Relaxed crystal structures

AlBS3 (C2/m), relaxed in r2SCAN+rVV10:
{"group": "C2/m", "cell": {"a": 15.902, "b": 3.283, "c": 6.325, "beta": 100.9}, "sites": [["B", "4i", 0.0899, 0, 0.7949], ["Al", "4i", 0.3715, 0, 0.691], ["S", "4i", 0.1616, 0, 0.0786], ["S", "4i", 0.4796, 0, 0.241], ["S", "4i", 0.8375, 0, 0.4234]]}

Be2Al2S5 (C2/c), relaxed in r2SCAN+rVV10:
{"group": "C2/c", "cell": {"a": 11.689, "b": 6.058, "c": 8.935, "beta": 112.85}, "sites": [["Be", "8f", 0.0346, 0.3197, 0.9605], ["Al", "8f", 0.1994, 0.0152, 0.3743], ["S", "4e", 0, 0.8547, 0.25], ["S", "8f", 0.8935, 0.3474, 0.0432], ["S", "8f", 0.8048, 0.8252, 0.8707]]}

BeAl2S4 (I-42m), relaxed in r2SCAN+rVV10:
{"group": "I-42m", "cell": {"a": 5.145, "c": 10.047}, "sites": [["Be", "2a", 0, 0, 0], ["Al", "4d", 0, 0.5, 0.25], ["S", "8i", 0.2424, 0.2424, 0.1164]]}

BeAl2S4 (I-4), relaxed in r2SCAN+rVV10:
{"group": "I-4", "cell": {"a": 5.076, "c": 10.269}, "sites": [["Be", "2a", 0, 0, 0], ["Al", "2b", 0, 0, 0.5], ["Al", "2c", 0, 0.5, 0.25], ["S", "8g", 0.2452, 0.2325, 0.1236]]}
